Relaxed structures from a DFT study of B at the coherent interface of Ir(111) with Ru(0001)

They can include metastable forms and reference structures, such as a clean host or a free molecule. Learned potentials proposed many of the starting structures, and made any amorphous part.

A periodic cell (BIr72Ru48), relaxed in r2SCAN with the first 24 atoms held:
121
Lattice="8.1561 4.7089 0 -8.1561 4.7089 0 0 0 21.8295" pbc="T T T"
Ru -1.365 2.355 18.34
Ru 1.353 2.355 18.34
Ru 4.072 2.355 18.34
Ru -5.443 4.709 18.34
Ru -2.725 4.709 18.34
Ru -0.006 4.709 18.34
Ru 2.713 4.709 18.34
Ru 5.431 4.709 18.34
Ru 8.15 4.709 18.34
Ru -1.365 7.064 18.34
Ru 1.353 7.064 18.34
Ru 4.072 7.064 18.34
Ir -0.006 1.57 20.512
Ir 2.712 1.57 20.512
Ir -4.084 3.924 20.512
Ir -1.365 3.924 20.512
Ir 1.353 3.924 20.512
Ir 4.072 3.924 20.512
Ir 6.791 3.924 20.512
Ir -2.725 6.279 20.512
Ir -0.006 6.279 20.512
Ir 2.713 6.279 20.512
Ir 5.431 6.279 20.512
Ir 1.353 8.633 20.512
Ir 1.353 0.785 0.926
Ir -2.725 3.14 0.926
Ir -0.006 3.139 0.926
Ir 2.714 3.14 0.926
Ir 5.433 3.14 0.923
Ir -4.085 5.495 0.923
Ir -1.365 5.493 0.923
Ir 1.354 5.493 0.923
Ir 4.073 5.495 0.923
Ir 6.791 5.494 0.926
Ir -0.006 7.848 0.926
Ir 2.711 7.849 0.923
Ir -1.368 2.357 3.133
Ir 1.358 2.357 3.132
Ir 4.075 2.355 3.134
Ir -5.441 4.709 3.133
Ir -2.724 4.712 3.134
Ir -0.005 4.711 3.133
Ir 2.714 4.712 3.134
Ir 5.431 4.709 3.133
Ir 8.151 4.706 3.133
Ir -1.366 7.062 3.134
Ir 1.356 7.062 3.134
Ir 4.071 7.063 3.134
Ir -0.006 1.57 5.324
Ir 2.719 1.576 5.342
Ir -4.085 3.924 5.349
Ir -1.376 3.926 5.342
Ir 1.362 3.926 5.342
Ir 4.072 3.924 5.35
Ir -2.726 6.278 5.347
Ir -0.007 6.278 5.349
Ir 2.712 6.278 5.347
Ir 5.424 6.285 5.342
Ir -1.363 8.623 5.342
Ir 1.35 8.623 5.342
Ir -0.006 3.239 7.505
Ir -6.717 5.444 7.505
Ir 6.704 5.444 7.505
Ir 2.731 3.15 7.566
Ir -2.744 3.15 7.566
Ir -4.073 5.501 7.575
Ir -1.378 5.499 7.575
Ir 1.365 5.5 7.575
Ir 4.061 5.501 7.575
Ir -2.724 7.835 7.575
Ir -0.006 7.826 7.566
Ir 2.711 7.835 7.575
B -0.006 1.57 8.711
Ir -5.423 4.697 9.841
Ir -2.722 4.724 9.831
Ir -0.006 4.733 9.841
Ir 2.709 4.724 9.832
Ir 5.412 4.697 9.841
Ir -4.073 7.053 9.832
Ir -1.38 7.058 9.832
Ir 1.368 7.058 9.832
Ir 4.06 7.053 9.832
Ir -1.464 2.411 9.902
Ir 1.451 2.411 9.902
Ir -0.006 9.304 9.902
Ru -0.008 1.568 12.033
Ru -4.089 3.924 12.015
Ru -1.366 3.937 12.017
Ru 1.348 3.936 12.018
Ru 4.072 3.924 12.015
Ru 6.774 3.918 12.018
Ru -5.436 6.268 12.018
Ru -2.727 6.277 12.013
Ru -0.009 6.274 12.015
Ru 2.71 6.277 12.013
Ru 5.418 6.267 12.018
Ru 1.364 8.626 12.018
Ru -1.369 2.353 14.124
Ru 1.353 2.354 14.125
Ru 4.071 2.353 14.119
Ru -5.443 4.707 14.132
Ru -2.727 4.709 14.119
Ru -0.008 4.71 14.132
Ru 2.711 4.709 14.118
Ru 5.426 4.706 14.132
Ru 8.148 4.707 14.124
Ru -1.368 7.062 14.119
Ru 1.352 7.061 14.119
Ru 4.069 7.062 14.119
Ru -0.008 1.569 16.242
Ru 2.713 1.57 16.237
Ru -4.085 3.923 16.238
Ru -1.369 3.923 16.237
Ru 1.354 3.924 16.237
Ru 4.068 3.922 16.238
Ru 6.79 3.922 16.237
Ru -2.726 6.278 16.237
Ru -0.008 6.279 16.238
Ru 2.711 6.278 16.237
Ru 5.429 6.279 16.237
Ru 1.351 8.63 16.237

A periodic cell (BIr72Ru48), relaxed in r2SCAN with the first 24 atoms held:
121
Lattice="8.1561 4.7089 0 -8.1561 4.7089 0 0 0 21.8295" pbc="T T T"
Ru -1.365 2.355 18.34
Ru 1.353 2.355 18.34
Ru 4.072 2.355 18.34
Ru -5.443 4.709 18.34
Ru -2.725 4.709 18.34
Ru -0.006 4.709 18.34
Ru 2.713 4.709 18.34
Ru 5.431 4.709 18.34
Ru 8.15 4.709 18.34
Ru -1.365 7.064 18.34
Ru 1.353 7.064 18.34
Ru 4.072 7.064 18.34
Ir -0.006 1.57 20.512
Ir 2.712 1.57 20.512
Ir -4.084 3.924 20.512
Ir -1.365 3.924 20.512
Ir 1.353 3.924 20.512
Ir 4.072 3.924 20.512
Ir 6.791 3.924 20.512
Ir -2.725 6.279 20.512
Ir -0.006 6.279 20.512
Ir 2.713 6.279 20.512
Ir 5.431 6.279 20.512
Ir 1.353 8.633 20.512
Ir 1.355 0.784 0.926
Ir -5.443 3.142 0.926
Ir -2.727 3.138 0.924
Ir -0.006 3.136 0.923
Ir 2.715 3.138 0.924
Ir 5.431 3.141 0.926
Ir -4.086 5.494 0.926
Ir -1.368 5.496 0.923
Ir 1.357 5.496 0.922
Ir 4.074 5.494 0.926
Ir 6.789 5.493 0.926
Ir -0.006 7.851 0.924
Ir -1.361 2.346 3.129
Ir 1.352 2.346 3.13
Ir 4.073 2.355 3.137
Ir -5.442 4.709 3.136
Ir -2.73 4.717 3.129
Ir -0.004 4.71 3.114
Ir 2.72 4.717 3.13
Ir 5.432 4.71 3.136
Ir 8.151 4.71 3.137
Ir -1.374 7.067 3.13
Ir 1.364 7.066 3.13
Ir 4.074 7.065 3.137
Ir -1.456 3.872 5.289
Ir 1.442 3.872 5.289
Ir -0.006 6.382 5.289
Ir -0.007 1.548 5.355
Ir -6.791 3.93 5.366
Ir -4.096 3.932 5.366
Ir 4.082 3.932 5.366
Ir 6.778 3.929 5.366
Ir -5.446 6.265 5.366
Ir -2.745 6.289 5.355
Ir 2.731 6.289 5.357
Ir 5.431 6.265 5.366
B -0.008 4.708 6.485
Ir -2.746 3.127 7.596
Ir 2.732 3.127 7.597
Ir -5.445 3.153 7.585
Ir 5.431 3.153 7.585
Ir -6.791 5.487 7.585
Ir -4.096 5.486 7.586
Ir 4.082 5.486 7.585
Ir 6.777 5.488 7.586
Ir -0.007 7.872 7.597
Ir -0.007 3.035 7.67
Ir -1.456 5.545 7.67
Ir 1.442 5.545 7.67
Ir 4.071 2.355 9.848
Ir -5.443 4.709 9.848
Ir 5.431 4.709 9.848
Ir 8.15 4.708 9.848
Ir 4.072 7.064 9.848
Ir -1.374 2.354 9.857
Ir 1.362 2.354 9.858
Ir -2.73 4.702 9.857
Ir -0.007 4.709 9.877
Ir 2.718 4.702 9.857
Ir -1.362 7.072 9.857
Ir 1.349 7.072 9.857
Ru -0.009 1.567 12.019
Ru -6.804 3.928 12.018
Ru -4.093 3.921 12.018
Ru -1.375 3.919 12.019
Ru 1.355 3.919 12.019
Ru 4.075 3.922 12.018
Ru 6.785 3.928 12.018
Ru -5.443 6.272 12.018
Ru -2.729 6.277 12.019
Ru -0.009 6.283 12.019
Ru 2.711 6.277 12.018
Ru 5.424 6.272 12.018
Ru -1.369 2.352 14.122
Ru 1.352 2.353 14.121
Ru 4.07 2.353 14.124
Ru -5.446 4.708 14.126
Ru -2.728 4.707 14.122
Ru -0.008 4.708 14.121
Ru 2.711 4.707 14.122
Ru 5.429 4.708 14.126
Ru 8.148 4.708 14.124
Ru -1.367 7.064 14.121
Ru 1.351 7.063 14.122
Ru 4.069 7.062 14.123
Ru -0.007 1.57 16.237
Ru 2.711 1.569 16.237
Ru -4.085 3.923 16.237
Ru -1.367 3.923 16.237
Ru 1.352 3.924 16.237
Ru 4.07 3.923 16.237
Ru 6.79 3.923 16.237
Ru -2.725 6.278 16.237
Ru -0.008 6.278 16.237
Ru 2.711 6.278 16.237
Ru 5.43 6.278 16.237
Ru 1.351 8.632 16.237

A periodic cell (BIr72Ru48), relaxed in r2SCAN with the first 24 atoms held:
121
Lattice="8.1561 4.7089 0 -8.1561 4.7089 0 0 0 21.8295" pbc="T T T"
Ru -1.365 2.355 18.34
Ru 1.353 2.355 18.34
Ru 4.072 2.355 18.34
Ru -5.443 4.709 18.34
Ru -2.725 4.709 18.34
Ru -0.006 4.709 18.34
Ru 2.713 4.709 18.34
Ru 5.431 4.709 18.34
Ru 8.15 4.709 18.34
Ru -1.365 7.064 18.34
Ru 1.353 7.064 18.34
Ru 4.072 7.064 18.34
Ir -0.006 1.57 20.512
Ir 2.712 1.57 20.512
Ir -4.084 3.924 20.512
Ir -1.365 3.924 20.512
Ir 1.353 3.924 20.512
Ir 4.072 3.924 20.512
Ir 6.791 3.924 20.512
Ir -2.725 6.279 20.512
Ir -0.006 6.279 20.512
Ir 2.713 6.279 20.512
Ir 5.431 6.279 20.512
Ir 1.353 8.633 20.512
Ir 1.353 0.785 0.924
Ir -2.725 3.14 0.924
Ir -0.006 3.139 0.924
Ir 2.713 3.139 0.924
Ir 5.432 3.14 0.923
Ir -4.084 5.494 0.924
Ir -1.365 5.494 0.924
Ir 1.353 5.494 0.924
Ir 4.072 5.494 0.924
Ir 6.791 5.494 0.924
Ir -0.006 7.849 0.924
Ir 2.713 7.849 0.924
Ir -1.366 2.356 3.134
Ir 1.354 2.354 3.134
Ir 4.074 2.355 3.134
Ir -5.443 4.71 3.134
Ir -2.726 4.711 3.131
Ir -0.006 4.707 3.131
Ir 2.714 4.707 3.131
Ir 5.434 4.711 3.13
Ir 8.152 4.71 3.135
Ir -1.362 7.065 3.13
Ir 1.354 7.063 3.134
Ir 4.07 7.065 3.131
Ir -0.011 1.572 5.343
Ir 2.716 1.572 5.342
Ir -4.083 3.922 5.342
Ir -1.368 3.926 5.345
Ir 1.352 3.926 5.342
Ir 4.072 3.927 5.345
Ir 6.786 3.922 5.343
Ir -2.723 6.278 5.345
Ir -0.009 6.276 5.345
Ir 2.713 6.275 5.345
Ir 5.427 6.277 5.345
Ir 1.353 8.628 5.343
Ir 1.353 0.785 7.534
Ir -2.724 3.138 7.556
Ir -0.014 3.141 7.551
Ir 2.718 3.14 7.552
Ir 5.43 3.139 7.557
Ir -4.081 5.499 7.552
Ir -1.367 5.493 7.556
Ir 1.353 5.495 7.556
Ir 4.071 5.493 7.556
Ir 6.786 5.499 7.551
Ir -0.004 7.841 7.551
Ir 2.71 7.841 7.551
Ir 1.352 2.479 9.728
Ir -5.336 4.646 9.728
Ir 8.041 4.646 9.726
Ir -1.392 2.368 9.804
Ir 4.097 2.369 9.804
Ir -2.706 4.716 9.826
Ir -0.023 4.721 9.826
Ir 2.728 4.721 9.826
Ir 5.412 4.717 9.825
Ir -1.368 7.043 9.825
Ir 1.352 7.034 9.804
Ir 4.074 7.043 9.826
B 1.351 0.784 10.828
Ru -2.719 1.575 11.998
Ru -4.072 3.913 12.005
Ru -1.37 3.912 11.999
Ru 1.35 3.94 12.005
Ru 4.072 3.912 11.998
Ru 6.772 3.914 12.005
Ru -2.735 6.285 11.999
Ru 0.001 6.281 11.998
Ru 2.699 6.281 11.999
Ru -0.086 1.612 12.053
Ru 2.788 1.613 12.052
Ru 1.35 8.543 12.053
Ru 1.351 2.365 14.127
Ru -5.435 4.702 14.127
Ru -2.725 4.709 14.116
Ru -0.01 4.709 14.115
Ru 2.713 4.709 14.116
Ru 5.427 4.709 14.115
Ru 8.137 4.702 14.128
Ru -1.368 7.06 14.115
Ru 4.07 7.059 14.115
Ru -1.385 2.363 14.154
Ru 4.087 2.363 14.154
Ru 1.351 7.043 14.154
Ru -0.007 1.569 16.234
Ru 2.711 1.569 16.234
Ru -4.083 3.922 16.238
Ru -1.368 3.929 16.237
Ru 1.352 3.926 16.238
Ru 4.072 3.929 16.238
Ru 6.787 3.922 16.239
Ru -2.721 6.276 16.238
Ru -0.012 6.274 16.237
Ru 2.715 6.275 16.237
Ru 5.424 6.276 16.237
Ru 1.352 8.633 16.234

A periodic cell (BIr71Ru48), relaxed in r2SCAN with the first 24 atoms held:
120
Lattice="8.1561 4.7089 0 -8.1561 4.7089 0 0 0 21.8295" pbc="T T T"
Ru -1.365 2.355 18.34
Ru 1.353 2.355 18.34
Ru 4.072 2.355 18.34
Ru -5.443 4.709 18.34
Ru -2.725 4.709 18.34
Ru -0.006 4.709 18.34
Ru 2.713 4.709 18.34
Ru 5.431 4.709 18.34
Ru 8.15 4.709 18.34
Ru -1.365 7.064 18.34
Ru 1.353 7.064 18.34
Ru 4.072 7.064 18.34
Ir -0.006 1.57 20.512
Ir 2.712 1.57 20.512
Ir -4.084 3.924 20.512
Ir -1.365 3.924 20.512
Ir 1.353 3.924 20.512
Ir 4.072 3.924 20.512
Ir 6.791 3.924 20.512
Ir -2.725 6.279 20.512
Ir -0.006 6.279 20.512
Ir 2.713 6.279 20.512
Ir 5.431 6.279 20.512
Ir 1.353 8.633 20.512
Ir 1.351 0.786 0.932
Ir -2.724 3.136 0.934
Ir -0.005 3.14 0.93
Ir 2.714 3.141 0.933
Ir 5.431 3.148 0.942
Ir -4.083 5.497 0.929
Ir -1.365 5.496 0.928
Ir 1.356 5.496 0.932
Ir 4.072 5.495 0.931
Ir 6.793 5.495 0.931
Ir 2.712 7.849 0.93
Ir -0.006 7.851 0.933
Ir -1.364 2.357 3.149
Ir 1.352 2.359 3.148
Ir -5.45 4.724 3.127
Ir -2.723 4.71 3.129
Ir 0.002 4.723 3.127
Ir 2.718 4.709 3.148
Ir 5.433 4.712 3.148
Ir 8.147 4.709 3.148
Ir 1.359 7.068 3.149
Ir -4.082 2.357 3.15
Ir -4.083 7.057 3.152
Ir -1.363 7.058 3.152
Ir -0.018 1.553 5.386
Ir 2.697 1.575 5.36
Ir -6.798 3.926 5.368
Ir -4.122 3.872 5.351
Ir -1.327 3.872 5.352
Ir 1.348 3.927 5.367
Ir 4.074 3.916 5.372
Ir -2.725 6.292 5.359
Ir 0.009 6.285 5.36
Ir 2.725 6.262 5.386
Ir 5.431 6.26 5.382
Ir -1.368 8.625 5.372
B -2.724 4.238 6.809
Ir -1.381 0.813 7.585
Ir 1.363 0.799 7.583
Ir -0.018 3.115 7.598
Ir 2.703 3.165 7.578
Ir 5.433 3.164 7.584
Ir -4.119 5.486 7.632
Ir -1.331 5.487 7.633
Ir 1.345 5.508 7.583
Ir 4.088 5.52 7.586
Ir 2.725 7.826 7.598
Ir 0.003 7.873 7.578
Ir -0.003 0.004 9.831
Ir -4.074 2.352 9.817
Ir -1.375 2.353 9.815
Ir 1.354 2.351 9.831
Ir 4.077 2.355 9.827
Ir -5.434 4.691 9.833
Ir -2.724 4.695 9.85
Ir -0.012 4.691 9.833
Ir 2.711 4.713 9.83
Ir 5.433 4.727 9.821
Ir -1.369 7.064 9.827
Ir 1.356 7.06 9.83
Ru -0.019 1.574 11.992
Ru 2.711 1.565 12.002
Ru -4.088 3.917 12.007
Ru -1.367 3.918 12.008
Ru 1.353 3.919 12.003
Ru 4.071 3.927 12
Ru 6.788 3.927 12
Ru -2.727 6.268 11.992
Ru -0.009 6.274 12.002
Ru 2.722 6.284 11.992
Ru 5.429 6.275 12.008
Ru 1.35 8.63 12.003
Ru -1.368 2.354 14.112
Ru 1.352 2.351 14.105
Ru 4.073 2.355 14.104
Ru -5.444 4.707 14.109
Ru -2.726 4.706 14.113
Ru -0.007 4.707 14.108
Ru 2.71 4.708 14.105
Ru 5.431 4.709 14.109
Ru 8.15 4.709 14.106
Ru -1.368 7.063 14.104
Ru 1.352 7.06 14.105
Ru 4.072 7.062 14.113
Ru -0.007 1.569 16.23
Ru 2.711 1.569 16.23
Ru -4.087 3.924 16.23
Ru -1.365 3.924 16.23
Ru 1.353 3.923 16.229
Ru 4.071 3.922 16.229
Ru 6.789 3.922 16.229
Ru -2.725 6.279 16.23
Ru -0.007 6.278 16.23
Ru 2.711 6.278 16.23
Ru 5.43 6.277 16.231
Ru 1.351 8.632 16.228

A periodic cell (BIr71Ru48), relaxed in r2SCAN with the first 24 atoms held:
120
Lattice="8.1561 4.7089 0 -8.1561 4.7089 0 0 0 21.8295" pbc="T T T"
Ru -1.365 2.355 18.34
Ru 1.353 2.355 18.34
Ru 4.072 2.355 18.34
Ru -5.443 4.709 18.34
Ru -2.725 4.709 18.34
Ru -0.006 4.709 18.34
Ru 2.713 4.709 18.34
Ru 5.431 4.709 18.34
Ru 8.15 4.709 18.34
Ru -1.365 7.064 18.34
Ru 1.353 7.064 18.34
Ru 4.072 7.064 18.34
Ir -0.006 1.57 20.512
Ir 2.712 1.57 20.512
Ir -4.084 3.924 20.512
Ir -1.365 3.924 20.512
Ir 1.353 3.924 20.512
Ir 4.072 3.924 20.512
Ir 6.791 3.924 20.512
Ir -2.725 6.279 20.512
Ir -0.006 6.279 20.512
Ir 2.713 6.279 20.512
Ir 5.431 6.279 20.512
Ir 1.353 8.633 20.512
Ir 1.355 0.784 0.934
Ir -2.723 3.139 0.932
Ir -0.005 3.14 0.932
Ir 2.714 3.14 0.931
Ir 5.433 3.137 0.932
Ir -4.083 5.494 0.933
Ir -1.365 5.495 0.933
Ir 1.354 5.495 0.933
Ir 4.072 5.493 0.935
Ir 6.792 5.494 0.931
Ir -0.005 7.847 0.932
Ir 2.714 7.849 0.932
Ir -1.364 2.352 3.149
Ir 1.355 2.356 3.145
Ir 4.075 2.356 3.148
Ir -5.444 4.71 3.147
Ir -2.722 4.711 3.145
Ir -0.005 4.711 3.145
Ir 2.716 4.711 3.147
Ir 5.432 4.71 3.146
Ir 8.152 4.71 3.146
Ir 1.354 7.065 3.148
Ir 4.074 7.064 3.145
Ir -1.364 7.073 3.156
Ir -4.09 3.935 5.349
Ir -1.365 3.922 5.347
Ir 1.359 3.935 5.348
Ir -0.007 1.572 5.368
Ir 2.709 1.572 5.367
Ir 4.075 3.923 5.365
Ir 6.79 3.927 5.369
Ir -2.726 6.271 5.37
Ir -0.005 6.272 5.37
Ir 2.717 6.281 5.367
Ir 5.432 6.28 5.369
Ir 1.35 8.632 5.366
Ir -5.438 3.141 7.582
Ir -2.757 3.089 7.58
Ir 0.028 3.088 7.579
Ir 2.709 3.141 7.582
Ir -6.813 5.477 7.599
Ir -4.1 5.497 7.574
Ir -1.364 5.506 7.574
Ir 1.369 5.498 7.574
Ir 4.083 5.478 7.598
Ir 6.791 5.471 7.601
Ir -2.721 7.837 7.584
Ir -0.01 7.838 7.584
B -1.364 3.479 9.046
Ir -0.015 0.026 9.835
Ir 1.347 2.332 9.849
Ir 4.066 2.384 9.826
Ir -5.438 4.727 9.838
Ir 2.708 4.726 9.838
Ir 5.442 4.736 9.836
Ir 4.079 7.04 9.849
Ir -1.364 7.093 9.839
Ir 1.359 7.095 9.827
Ir -2.776 4.715 9.876
Ir 0.046 4.715 9.876
Ru -2.692 1.584 11.987
Ru -0.044 1.583 11.987
Ru 2.717 1.571 12.007
Ru -4.083 3.909 12.002
Ru -1.368 3.885 12.011
Ru 1.347 3.91 12.002
Ru 4.066 3.925 12.005
Ru 6.788 3.939 11.992
Ru -2.729 6.288 12.001
Ru -0.005 6.288 12.001
Ru 2.703 6.279 12.007
Ru 1.354 8.634 12.006
Ru -0.008 0.006 14.104
Ru 1.348 2.349 14.108
Ru -1.367 2.351 14.099
Ru 4.073 2.356 14.111
Ru -5.443 4.708 14.107
Ru -2.724 4.707 14.107
Ru -0.011 4.707 14.106
Ru 2.709 4.707 14.106
Ru 5.43 4.716 14.103
Ru -1.366 7.067 14.113
Ru 1.35 7.066 14.111
Ru 4.075 7.057 14.108
Ru -0.01 1.569 16.231
Ru 2.712 1.569 16.233
Ru -4.084 3.922 16.222
Ru -1.367 3.922 16.233
Ru 1.351 3.922 16.221
Ru 4.069 3.924 16.232
Ru 6.789 3.927 16.221
Ru -2.726 6.279 16.232
Ru -0.007 6.279 16.231
Ru 2.71 6.277 16.233
Ru 5.432 6.278 16.233
Ru 1.353 8.632 16.232

A slab (BIr72Ru48), relaxed in r2SCAN with the first 24 atoms held:
121
Lattice="8.1561 4.7089 0 -8.1561 4.7089 0 0 0 32.53" pbc="T T F"
Ru -1.365 2.354 12.793
Ru 1.354 2.354 12.793
Ru 4.073 2.354 12.793
Ru -5.443 4.709 12.793
Ru -2.724 4.709 12.793
Ru -0.005 4.709 12.793
Ru 2.713 4.709 12.793
Ru 5.432 4.709 12.793
Ru 8.151 4.709 12.793
Ru -1.365 7.063 12.793
Ru 1.354 7.063 12.793
Ru 4.073 7.063 12.793
Ir -0.005 1.57 14.965
Ir 2.713 1.569 14.965
Ir -4.083 3.924 14.965
Ir -1.365 3.924 14.965
Ir 1.354 3.924 14.965
Ir 4.073 3.924 14.965
Ir 6.791 3.924 14.965
Ir -2.724 6.278 14.965
Ir -0.005 6.278 14.965
Ir 2.713 6.278 14.965
Ir 5.432 6.278 14.965
Ir 1.354 8.633 14.965
Ru -0.007 1.569 6.504
Ru 2.713 1.569 6.504
Ru -4.084 3.924 6.505
Ru -1.366 3.924 6.504
Ru 1.353 3.923 6.505
Ru 4.072 3.923 6.504
Ru 6.79 3.923 6.505
Ru -2.725 6.278 6.504
Ru -0.006 6.278 6.504
Ru 2.712 6.278 6.504
Ru 5.431 6.278 6.504
Ru 1.353 8.632 6.504
Ru -1.365 2.354 8.546
Ru 1.354 2.354 8.545
Ru 4.072 2.354 8.546
Ru -5.443 4.709 8.545
Ru -2.724 4.709 8.545
Ru -0.006 4.709 8.545
Ru 2.713 4.709 8.545
Ru 5.431 4.709 8.546
Ru 8.15 4.709 8.545
Ru -1.365 7.063 8.546
Ru 1.354 7.063 8.546
Ru 4.072 7.063 8.545
Ru -0.008 1.568 10.676
Ru 2.711 1.568 10.676
Ru -4.086 3.923 10.676
Ru -1.367 3.922 10.676
Ru 1.352 3.923 10.676
Ru 4.07 3.922 10.676
Ru 6.789 3.923 10.676
Ru -2.727 6.277 10.676
Ru -0.008 6.277 10.676
Ru 2.711 6.277 10.676
Ru 5.43 6.277 10.676
Ru 1.351 8.631 10.676
Ir 1.357 0.784 17.21
Ir -2.722 3.138 17.212
Ir -0.003 3.139 17.215
Ir 2.717 3.139 17.215
Ir 5.435 3.138 17.212
Ir -4.08 5.492 17.215
Ir -1.362 5.492 17.215
Ir 1.357 5.492 17.212
Ir 4.075 5.493 17.215
Ir 6.793 5.492 17.215
Ir -0.003 7.846 17.215
Ir 2.717 7.846 17.215
Ir 1.358 2.35 19.429
Ir -1.357 2.35 19.429
Ir -8.155 4.708 19.429
Ir -5.441 4.708 19.429
Ir -2.719 4.705 19.432
Ir -0.001 4.708 19.432
Ir 2.716 4.708 19.432
Ir 5.436 4.706 19.432
Ir -4.083 7.059 19.429
Ir -1.362 7.061 19.432
Ir 1.358 7.065 19.429
Ir 4.078 7.061 19.432
Ir -0.004 1.568 21.657
Ir -4.078 3.92 21.659
Ir -1.365 3.925 21.653
Ir 1.358 3.922 21.659
Ir 4.082 3.925 21.653
Ir -5.435 6.277 21.657
Ir -2.714 6.278 21.652
Ir -0.002 6.269 21.653
Ir 2.719 6.269 21.653
Ir 5.43 6.277 21.653
Ir -1.361 8.629 21.659
Ir 1.358 8.626 21.657
Ir -1.348 0.789 23.866
Ir -2.721 3.137 23.86
Ir 0 3.122 23.865
Ir 2.719 3.121 23.865
Ir -6.797 5.49 23.855
Ir -4.09 5.498 23.865
Ir -1.36 5.489 23.866
Ir 1.359 5.488 23.86
Ir 4.077 5.49 23.866
Ir -2.717 7.845 23.857
Ir 0.012 7.851 23.866
Ir 2.707 7.851 23.865
Ir -1.395 2.372 26.027
Ir -2.706 4.708 26.04
Ir -0.009 4.713 26.04
Ir 2.728 4.715 26.04
Ir 5.426 4.706 26.039
Ir -1.364 7.049 26.039
Ir 1.36 7.018 26.027
Ir 4.081 7.047 26.04
Ir -4.044 7.079 26.027
Ir 1.359 2.446 26.096
Ir -5.355 4.657 26.096
Ir -0.082 9.367 26.095
B -6.796 5.49 27.215

A slab (BIr72Ru48), relaxed in r2SCAN with the first 24 atoms held:
121
Lattice="8.1561 4.7089 0 -8.1561 4.7089 0 0 0 32.53" pbc="T T F"
Ru -1.365 2.354 12.793
Ru 1.354 2.354 12.793
Ru 4.073 2.354 12.793
Ru -5.443 4.709 12.793
Ru -2.724 4.709 12.793
Ru -0.005 4.709 12.793
Ru 2.713 4.709 12.793
Ru 5.432 4.709 12.793
Ru 8.151 4.709 12.793
Ru -1.365 7.063 12.793
Ru 1.354 7.063 12.793
Ru 4.073 7.063 12.793
Ir -0.005 1.57 14.965
Ir 2.713 1.569 14.965
Ir -4.083 3.924 14.965
Ir -1.365 3.924 14.965
Ir 1.354 3.924 14.965
Ir 4.073 3.924 14.965
Ir 6.791 3.924 14.965
Ir -2.724 6.278 14.965
Ir -0.005 6.278 14.965
Ir 2.713 6.278 14.965
Ir 5.432 6.278 14.965
Ir 1.354 8.633 14.965
Ru -0.006 1.569 6.504
Ru 2.713 1.569 6.505
Ru -4.084 3.924 6.505
Ru -1.365 3.924 6.505
Ru 1.353 3.924 6.505
Ru 4.072 3.923 6.505
Ru 6.79 3.923 6.505
Ru -2.725 6.278 6.505
Ru -0.006 6.278 6.505
Ru 2.712 6.278 6.505
Ru 5.431 6.278 6.505
Ru 1.353 8.633 6.505
Ru -1.365 2.354 8.545
Ru 1.353 2.354 8.545
Ru 4.072 2.354 8.546
Ru -5.443 4.709 8.546
Ru -2.724 4.708 8.546
Ru -0.006 4.708 8.546
Ru 2.713 4.708 8.546
Ru 5.432 4.708 8.546
Ru 8.15 4.709 8.545
Ru -1.365 7.063 8.546
Ru 1.354 7.063 8.546
Ru 4.072 7.063 8.546
Ru -0.008 1.568 10.676
Ru 2.711 1.568 10.676
Ru -4.086 3.923 10.676
Ru -1.367 3.922 10.677
Ru 1.352 3.922 10.676
Ru 4.071 3.923 10.676
Ru 6.789 3.923 10.677
Ru -2.726 6.277 10.677
Ru -0.008 6.277 10.676
Ru 2.711 6.277 10.677
Ru 5.43 6.277 10.676
Ru 1.352 8.632 10.677
Ir 1.355 0.786 17.216
Ir -5.441 3.141 17.212
Ir -2.723 3.14 17.214
Ir -0.004 3.14 17.216
Ir 2.716 3.14 17.214
Ir 5.434 3.14 17.212
Ir -4.082 5.495 17.213
Ir -1.362 5.495 17.212
Ir 1.356 5.495 17.213
Ir 4.074 5.495 17.212
Ir 6.793 5.495 17.216
Ir -0.004 7.849 17.214
Ir -0.002 0.004 19.431
Ir -4.078 2.354 19.431
Ir -1.36 2.355 19.431
Ir 1.355 2.355 19.43
Ir 4.073 2.354 19.43
Ir -5.438 4.709 19.433
Ir -2.718 4.709 19.43
Ir -0.003 4.713 19.433
Ir 2.713 4.709 19.43
Ir 5.433 4.709 19.433
Ir -1.362 7.068 19.431
Ir 1.357 7.068 19.43
Ir -4.09 3.932 21.641
Ir 4.086 3.931 21.642
Ir -0.002 6.268 21.641
Ir -2.72 1.573 21.661
Ir -0.003 1.571 21.666
Ir 2.715 1.573 21.661
Ir -1.363 3.923 21.662
Ir 1.358 3.924 21.661
Ir 6.796 3.926 21.661
Ir -2.722 6.28 21.657
Ir 2.716 6.28 21.657
Ir 1.354 8.635 21.662
Ir -2.728 3.145 23.84
Ir 2.722 3.144 23.839
Ir -0.003 7.842 23.84
Ir -1.355 0.791 23.877
Ir 1.35 0.791 23.878
Ir -5.444 3.145 23.865
Ir -0.002 3.133 23.878
Ir 5.439 3.145 23.865
Ir -4.086 5.497 23.865
Ir -1.36 5.49 23.865
Ir 1.355 5.489 23.865
Ir 4.081 5.497 23.865
Ir -4.077 2.358 26.029
Ir 4.072 2.359 26.03
Ir -5.404 4.689 26.037
Ir -2.721 4.707 26.029
Ir 2.717 4.706 26.03
Ir 5.398 4.689 26.036
Ir -0.003 4.753 26.037
Ir -1.358 7.067 26.029
Ir 1.354 7.067 26.029
Ir -1.418 2.389 26.139
Ir 1.413 2.389 26.138
Ir -0.002 9.354 26.139
B -0.002 1.571 27.306
